Relaxed structures from a DFT study of As on Mo's site at the top of the slip by 1/2[11-1] on (112) in Mo (Im-3m)

They can include metastable forms and reference structures, such as a clean host or a free molecule. Learned potentials proposed many of the starting structures, and made any amorphous part.

A guest at one site (AsMo101), relaxed in r2SCAN with the slip held:
102
Lattice="0 -8.9119 0 8.1861 4.4559 0 0.6458 -2.228 22.0509" pbc="T T T"
Mo 0.91 -6.684 0.549
Mo 3.638 -6.685 0.549
Mo 0.909 -2.229 0.546
Mo 3.636 -2.227 0.549
Mo 6.368 -2.229 0.547
Mo 6.369 2.23 0.547
Mo 1.817 -4.456 1.838
Mo 4.55 -4.457 1.838
Mo 7.276 -4.456 1.835
Mo 1.819 0 1.84
Mo 4.549 0 1.833
Mo 7.275 0.001 1.837
Mo 2.73 -6.684 3.125
Mo 2.732 -2.228 3.125
Mo 5.456 -2.228 3.129
Mo 8.185 -2.228 3.126
Mo 5.457 2.228 3.13
Mo 8.184 2.229 3.126
Mo 0.913 -8.912 4.411
Mo 0.908 -4.456 4.417
Mo 3.635 -4.456 4.414
Mo 6.37 -4.455 4.426
Mo 3.637 0 4.41
Mo 6.367 0 4.419
Mo 1.817 -6.678 5.706
Mo 4.548 -6.684 5.705
Mo 1.817 -2.234 5.705
Mo 4.548 -2.228 5.706
Mo 7.278 -2.231 5.699
Mo 7.278 2.23 5.699
Mo 2.73 -4.455 6.981
Mo 5.437 -4.457 6.979
Mo 8.177 -4.455 6.97
Mo 2.742 -0.001 6.98
Mo 5.469 0 6.978
Mo 8.189 0 6.978
Mo 0.919 -6.691 8.27
Mo 3.633 -6.686 8.285
Mo 0.919 -2.22 8.272
Mo 3.635 -2.227 8.283
Mo 6.361 -2.235 8.263
Mo 6.362 2.236 8.262
As 1.8 -8.914 9.455
Mo 4.55 -4.453 9.548
Mo 7.249 -4.459 9.527
Mo 4.614 0.005 9.527
Mo 7.25 -0.002 9.546
Mo 1.824 -4.456 9.552
Mo 1.53 -6.741 10.991
Mo 1.524 -2.174 10.989
Mo 7.008 -2.225 11.038
Mo 7.004 2.222 11.04
Mo 4.32 -6.633 11.058
Mo 4.318 -2.273 11.057
Mo 2.465 -8.912 12.222
Mo 2.468 -4.456 12.308
Mo 5.197 -4.454 12.331
Mo 5.182 0 12.292
Mo 7.96 -0.001 12.3
Mo 7.888 -4.457 12.362
Mo 0.652 -6.686 13.582
Mo 3.371 -6.685 13.595
Mo 6.102 -6.697 13.613
Mo 0.652 -2.226 13.584
Mo 3.369 -2.227 13.595
Mo 6.102 -2.215 13.612
Mo 4.27 -0.001 14.85
Mo 1.555 -8.911 14.859
Mo 1.56 -4.457 14.863
Mo 4.286 -4.456 14.872
Mo 7.014 -4.455 14.88
Mo 7.019 0 14.862
Mo 2.463 -6.683 16.152
Mo 5.193 -6.689 16.158
Mo 2.463 -2.229 16.153
Mo 5.193 -2.223 16.158
Mo 7.925 -2.227 16.16
Mo 7.925 2.228 16.16
Mo 0.648 -8.912 17.445
Mo 3.373 -8.912 17.446
Mo 0.646 -4.455 17.445
Mo 3.375 -4.456 17.446
Mo 6.101 0 17.442
Mo 6.104 -4.456 17.451
Mo 1.555 -6.684 18.736
Mo 4.284 -6.685 18.734
Mo 7.013 -6.684 18.738
Mo 1.555 -2.227 18.735
Mo 4.284 -2.227 18.735
Mo 7.014 -2.228 18.738
Mo 2.466 -8.911 20.024
Mo 2.465 -4.455 20.024
Mo 5.193 -4.458 20.024
Mo 7.923 -4.456 20.025
Mo 5.195 0.001 20.023
Mo 7.92 -0.001 20.023
Mo 0.646 -6.684 21.311
Mo 3.375 -6.684 21.311
Mo 6.101 -6.683 21.311
Mo 0.649 -2.228 21.312
Mo 3.374 -2.228 21.31
Mo 6.102 -2.229 21.313

A guest at one site (AsMo101), relaxed in r2SCAN with the slip held:
102
Lattice="0 -8.9119 0 8.1861 4.4559 0 0.6458 -2.228 22.0509" pbc="T T T"
Mo 3.64 -6.684 0.544
Mo 0.907 -2.228 0.546
Mo 3.64 -2.228 0.55
Mo 6.365 -2.228 0.547
Mo 6.367 2.229 0.548
Mo 0.91 -6.685 0.551
Mo 1.821 -4.458 1.836
Mo 4.545 -4.457 1.836
Mo 7.276 -4.455 1.835
Mo 1.822 0.001 1.837
Mo 4.545 0 1.837
Mo 7.277 0 1.834
Mo 2.724 -6.685 3.128
Mo 2.725 -2.228 3.121
Mo 5.466 -2.227 3.138
Mo 8.185 -2.228 3.118
Mo 5.458 2.228 3.129
Mo 8.187 2.228 3.125
Mo 0.908 -8.918 4.411
Mo 0.908 -4.451 4.41
Mo 3.641 -4.452 4.405
Mo 6.366 -4.453 4.408
Mo 3.642 -0.005 4.407
Mo 6.364 -0.001 4.406
Mo 1.826 -6.684 5.686
Mo 4.559 -6.684 5.696
Mo 1.824 -2.228 5.697
Mo 4.527 -2.227 5.704
Mo 7.278 -2.228 5.711
Mo 7.273 2.228 5.698
Mo 2.733 -4.466 6.972
Mo 5.457 -4.453 6.967
Mo 8.183 -4.46 6.965
Mo 2.734 0.009 6.971
Mo 5.458 -0.002 6.967
Mo 8.18 0.005 6.961
As 0.927 -6.685 8.279
Mo 3.667 -6.683 8.255
Mo 0.907 -2.228 8.26
Mo 3.643 -2.228 8.263
Mo 6.319 -2.228 8.254
Mo 6.368 2.229 8.253
Mo 1.841 -8.939 9.529
Mo 4.548 -4.463 9.546
Mo 1.824 -4.427 9.521
Mo 7.261 -4.438 9.529
Mo 4.55 0.008 9.545
Mo 7.262 -0.021 9.532
Mo 1.59 -6.679 10.969
Mo 1.561 -2.231 11.045
Mo 4.274 -2.225 11.028
Mo 7.025 2.23 11.012
Mo 4.284 -6.687 11.058
Mo 6.969 -2.233 11.07
Mo 2.458 -8.902 12.304
Mo 2.46 -4.466 12.301
Mo 5.192 -4.464 12.321
Mo 7.929 -4.452 12.317
Mo 5.198 0.008 12.322
Mo 7.924 -0.005 12.318
Mo 0.652 -6.684 13.587
Mo 3.367 -6.685 13.59
Mo 6.111 -6.683 13.6
Mo 0.645 -2.229 13.602
Mo 3.371 -2.228 13.6
Mo 6.1 -2.228 13.596
Mo 1.556 -8.91 14.873
Mo 1.554 -4.457 14.873
Mo 4.283 -4.458 14.873
Mo 7.014 -4.453 14.875
Mo 4.283 0.003 14.873
Mo 7.014 -0.004 14.877
Mo 2.462 -6.683 16.157
Mo 5.195 -6.684 16.158
Mo 2.466 -2.227 16.156
Mo 5.193 -2.229 16.161
Mo 7.922 -2.228 16.158
Mo 7.924 2.228 16.161
Mo 0.645 -8.912 17.45
Mo 3.374 -4.456 17.449
Mo 6.103 0 17.449
Mo 3.375 -8.914 17.451
Mo 0.646 -4.455 17.451
Mo 6.103 -4.456 17.45
Mo 1.557 -6.684 18.736
Mo 4.284 -6.684 18.736
Mo 7.01 -6.684 18.739
Mo 1.555 -2.228 18.736
Mo 4.285 -2.228 18.736
Mo 7.013 -2.227 18.738
Mo 2.465 -8.911 20.023
Mo 2.465 -4.456 20.026
Mo 5.192 -4.456 20.025
Mo 7.925 -4.456 20.026
Mo 5.191 0 20.027
Mo 7.923 -0.001 20.025
Mo 0.646 -6.685 21.313
Mo 3.374 -6.684 21.31
Mo 6.106 -6.683 21.309
Mo 0.645 -2.227 21.312
Mo 3.372 -2.228 21.31
Mo 6.104 -2.229 21.309

A guest at one site (AsMo101), relaxed in r2SCAN with the slip held:
102
Lattice="0 -8.9119 0 8.1861 4.4559 0 0.6458 -2.228 22.0509" pbc="T T T"
Mo 0.911 -6.685 0.547
Mo 3.641 -6.685 0.55
Mo 0.91 -2.227 0.546
Mo 3.64 -2.227 0.549
Mo 6.363 -2.227 0.548
Mo 6.365 2.227 0.549
Mo 1.817 -4.455 1.837
Mo 4.548 -4.457 1.835
Mo 7.285 -4.456 1.85
Mo 1.817 0.001 1.828
Mo 4.543 -0.001 1.843
Mo 7.277 0 1.841
Mo 2.729 -6.678 3.121
Mo 2.729 -2.234 3.12
Mo 5.462 -2.233 3.119
Mo 8.18 -2.231 3.116
Mo 5.462 2.232 3.119
Mo 8.182 2.233 3.116
Mo 0.909 -8.913 4.425
Mo 0.91 -4.455 4.415
Mo 3.644 -4.456 4.409
Mo 6.345 -4.456 4.42
Mo 3.648 0 4.379
Mo 6.375 0 4.411
Mo 1.813 -6.66 5.68
Mo 4.551 -6.689 5.706
Mo 1.814 -2.25 5.68
Mo 4.55 -2.224 5.704
Mo 7.28 -2.222 5.696
Mo 7.279 2.221 5.695
Mo 2.734 -4.455 6.978
Mo 5.462 -4.455 6.971
Mo 8.155 -4.456 6.952
As 2.732 -0.002 6.957
Mo 5.477 0 6.974
Mo 8.185 0.001 6.966
Mo 0.91 -6.678 8.24
Mo 0.903 -2.232 8.24
Mo 3.642 -6.666 8.26
Mo 3.644 -2.249 8.268
Mo 6.365 -2.219 8.261
Mo 6.366 2.221 8.264
Mo 1.797 -8.913 9.515
Mo 1.81 -4.457 9.55
Mo 4.605 -4.458 9.524
Mo 7.287 -4.45 9.538
Mo 4.471 -0.001 9.531
Mo 7.316 0 9.533
Mo 1.552 -6.697 11.034
Mo 4.295 -6.682 11.034
Mo 1.565 -2.219 11.031
Mo 4.288 -2.231 11.038
Mo 7.005 -2.247 11.04
Mo 6.999 2.253 11.04
Mo 2.462 -8.912 12.301
Mo 2.462 -4.458 12.327
Mo 5.185 -4.456 12.318
Mo 7.924 -4.457 12.32
Mo 5.2 0.002 12.289
Mo 7.929 0 12.304
Mo 0.644 -6.687 13.601
Mo 3.376 -6.688 13.598
Mo 6.104 -6.687 13.605
Mo 0.644 -2.226 13.599
Mo 3.376 -2.222 13.599
Mo 6.103 -2.226 13.604
Mo 1.556 -8.912 14.875
Mo 1.558 -4.455 14.873
Mo 4.287 -4.456 14.879
Mo 7.01 -4.457 14.876
Mo 4.281 0 14.876
Mo 7.012 0.001 14.87
Mo 2.463 -6.682 16.161
Mo 5.193 -6.684 16.16
Mo 2.463 -2.23 16.161
Mo 5.194 -2.227 16.162
Mo 7.924 -2.228 16.162
Mo 7.924 2.227 16.163
Mo 3.375 -8.91 17.45
Mo 3.374 -4.456 17.45
Mo 6.105 -0.001 17.449
Mo 0.646 -8.911 17.451
Mo 0.643 -4.457 17.45
Mo 6.104 -4.457 17.452
Mo 1.555 -6.685 18.739
Mo 4.285 -6.684 18.738
Mo 7.012 -6.684 18.739
Mo 1.557 -2.227 18.739
Mo 4.284 -2.228 18.735
Mo 7.01 -2.228 18.742
Mo 2.465 -8.913 20.027
Mo 2.464 -4.455 20.025
Mo 5.192 -4.456 20.025
Mo 7.924 -4.457 20.026
Mo 5.192 0 20.025
Mo 7.924 0.001 20.024
Mo 0.644 -6.683 21.312
Mo 3.374 -6.683 21.312
Mo 6.105 -6.684 21.315
Mo 0.644 -2.229 21.313
Mo 3.375 -2.229 21.317
Mo 6.105 -2.228 21.307

A guest at one site (AsMo101), relaxed in r2SCAN with the slip held:
102
Lattice="0 -8.9119 0 8.1861 4.4559 0 0.6458 -2.228 22.0509" pbc="T T T"
As 0.91 -6.683 0.542
Mo 3.66 -6.685 0.546
Mo 0.909 -2.228 0.544
Mo 3.642 -2.229 0.547
Mo 6.347 -2.228 0.544
Mo 6.362 2.229 0.543
Mo 4.544 -4.454 1.834
Mo 1.825 -4.437 1.837
Mo 7.275 -4.448 1.826
Mo 1.825 -0.021 1.837
Mo 4.543 -0.001 1.833
Mo 7.275 -0.006 1.827
Mo 2.723 -6.684 3.11
Mo 2.729 -2.228 3.113
Mo 5.447 -2.228 3.118
Mo 8.181 -2.229 3.132
Mo 5.481 2.228 3.107
Mo 8.182 2.228 3.119
Mo 0.909 -8.918 4.406
Mo 3.64 -4.46 4.408
Mo 6.363 -4.459 4.407
Mo 0.911 -4.449 4.405
Mo 3.642 0.004 4.408
Mo 6.364 0.003 4.406
Mo 1.82 -6.685 5.696
Mo 4.539 -6.684 5.676
Mo 1.823 -2.228 5.688
Mo 4.548 -2.228 5.685
Mo 7.278 -2.227 5.686
Mo 7.278 2.227 5.691
Mo 2.728 -4.458 6.963
Mo 5.46 -4.454 6.96
Mo 8.184 -4.454 6.961
Mo 2.728 0.001 6.965
Mo 5.46 -0.001 6.962
Mo 8.184 -0.001 6.96
Mo 0.907 -6.683 8.246
Mo 6.365 2.228 8.245
Mo 3.643 -6.683 8.251
Mo 0.91 -2.229 8.253
Mo 3.64 -2.229 8.253
Mo 6.366 -2.228 8.257
Mo 1.822 -8.908 9.529
Mo 1.817 -4.456 9.534
Mo 4.545 -4.459 9.532
Mo 7.276 -4.456 9.536
Mo 4.549 0 9.537
Mo 7.278 0 9.535
Mo 1.554 -6.682 11.039
Mo 4.278 -6.683 11.04
Mo 1.559 -2.227 11.037
Mo 4.289 -2.231 11.038
Mo 7.01 -2.227 11.04
Mo 7.014 2.225 11.036
Mo 2.464 -8.914 12.313
Mo 2.465 -4.454 12.32
Mo 5.194 -4.456 12.318
Mo 7.924 -4.457 12.318
Mo 5.191 0 12.322
Mo 7.924 0.001 12.318
Mo 0.645 -6.685 13.608
Mo 3.373 -6.684 13.605
Mo 6.104 -6.683 13.604
Mo 0.644 -2.227 13.606
Mo 3.374 -2.229 13.606
Mo 6.105 -2.228 13.606
Mo 1.557 -8.912 14.881
Mo 1.554 -4.455 14.878
Mo 4.288 -4.456 14.881
Mo 7.011 -4.457 14.88
Mo 4.285 0 14.873
Mo 7.01 0 14.879
Mo 2.468 -6.685 16.167
Mo 5.19 -6.684 16.168
Mo 2.467 -2.228 16.166
Mo 5.19 -2.228 16.168
Mo 7.924 -2.229 16.166
Mo 7.923 2.23 16.164
Mo 0.645 -8.912 17.448
Mo 3.371 -8.913 17.459
Mo 0.643 -4.455 17.457
Mo 3.373 -4.455 17.454
Mo 6.11 -4.456 17.468
Mo 6.105 0 17.46
Mo 1.556 -6.678 18.739
Mo 4.287 -6.681 18.738
Mo 7.01 -6.679 18.737
Mo 1.554 -2.234 18.74
Mo 4.287 -2.231 18.739
Mo 7.01 -2.233 18.737
Mo 2.469 -8.912 20.008
Mo 2.47 -4.455 20.025
Mo 5.172 -4.456 20.038
Mo 7.926 -4.455 20.035
Mo 5.203 0 20.024
Mo 7.921 0 20.032
Mo 0.64 -6.661 21.302
Mo 3.377 -6.692 21.316
Mo 6.106 -6.686 21.309
Mo 0.64 -2.249 21.304
Mo 3.376 -2.221 21.315
Mo 6.107 -2.227 21.309

A guest at one site (AsMo101), relaxed in r2SCAN with the slip held:
102
Lattice="0 -8.9119 0 8.1861 4.4559 0 0.6458 -2.228 22.0509" pbc="T T T"
Mo 3.634 -6.685 0.546
Mo 3.635 -2.225 0.548
Mo 6.364 -2.218 0.539
Mo 6.365 2.22 0.54
Mo 0.916 -6.707 0.552
Mo 0.916 -2.207 0.55
Mo 1.815 -4.456 1.82
Mo 4.571 -4.456 1.818
Mo 7.272 -4.456 1.831
Mo 1.819 0.001 1.825
Mo 4.538 0.001 1.833
Mo 7.272 0 1.845
Mo 2.731 -6.679 3.12
Mo 2.732 -2.233 3.12
Mo 5.455 -2.232 3.12
Mo 8.185 -2.233 3.119
Mo 5.455 2.231 3.119
Mo 8.186 2.235 3.117
Mo 0.913 -8.913 4.4
Mo 0.91 -4.456 4.41
Mo 3.631 -4.455 4.388
Mo 6.368 -4.457 4.404
Mo 3.637 -0.001 4.399
Mo 6.37 0.002 4.399
Mo 1.818 -6.683 5.691
Mo 4.549 -6.684 5.689
Mo 1.819 -2.229 5.693
Mo 4.551 -2.227 5.69
Mo 7.274 -2.227 5.69
Mo 7.275 2.227 5.69
Mo 2.731 -4.457 6.961
Mo 5.454 -4.456 6.958
Mo 8.187 -4.456 6.962
Mo 2.732 0 6.962
Mo 5.457 0.001 6.967
Mo 8.184 0 6.96
Mo 0.909 -6.682 8.251
Mo 3.637 -6.683 8.255
Mo 0.912 -2.23 8.251
Mo 3.638 -2.231 8.254
Mo 6.367 -2.228 8.256
Mo 6.367 2.23 8.255
Mo 1.82 -8.914 9.53
Mo 1.814 -4.455 9.533
Mo 4.548 -4.457 9.535
Mo 7.277 -4.458 9.53
Mo 4.55 0.001 9.531
Mo 7.278 0.004 9.537
Mo 1.554 -6.688 11.034
Mo 4.281 -6.684 11.039
Mo 1.555 -2.226 11.04
Mo 4.284 -2.227 11.036
Mo 7.018 -2.229 11.037
Mo 7.012 2.23 11.04
Mo 2.465 -8.914 12.316
Mo 2.465 -4.456 12.314
Mo 5.194 -4.453 12.316
Mo 7.92 -4.454 12.319
Mo 5.195 -0.001 12.316
Mo 7.923 -0.002 12.32
Mo 0.648 -6.684 13.61
Mo 3.375 -6.685 13.603
Mo 6.1 -6.684 13.608
Mo 0.645 -2.228 13.608
Mo 3.378 -2.228 13.612
Mo 6.101 -2.227 13.61
Mo 1.557 -8.911 14.881
Mo 1.557 -4.457 14.88
Mo 4.281 -4.456 14.881
Mo 7.013 -4.455 14.878
Mo 4.282 0 14.881
Mo 7.013 -0.001 14.879
Mo 2.462 -6.685 16.171
Mo 5.195 -6.683 16.171
Mo 2.464 -2.227 16.166
Mo 5.201 -2.229 16.182
Mo 7.921 -2.228 16.16
Mo 7.919 2.229 16.17
Mo 6.101 -0.005 17.45
Mo 0.645 -8.918 17.453
Mo 3.377 -8.915 17.451
Mo 0.647 -4.45 17.452
Mo 3.377 -4.452 17.45
Mo 6.1 -4.45 17.45
Mo 1.56 -6.684 18.725
Mo 4.294 -6.685 18.738
Mo 7.013 -6.684 18.746
Mo 1.56 -2.227 18.739
Mo 7.016 -2.228 18.75
Mo 4.261 -2.228 18.752
Mo 2.467 -8.904 20.03
Mo 2.468 -4.465 20.031
Mo 5.197 -4.458 20.023
Mo 7.916 -4.476 20.02
Mo 5.198 0.001 20.024
Mo 7.916 0.023 20.018
As 0.646 -6.684 21.311
Mo 3.396 -6.684 21.311
Mo 6.097 -6.683 21.309
Mo 0.646 -2.228 21.311
Mo 3.38 -2.229 21.312
Mo 6.082 -2.228 21.31
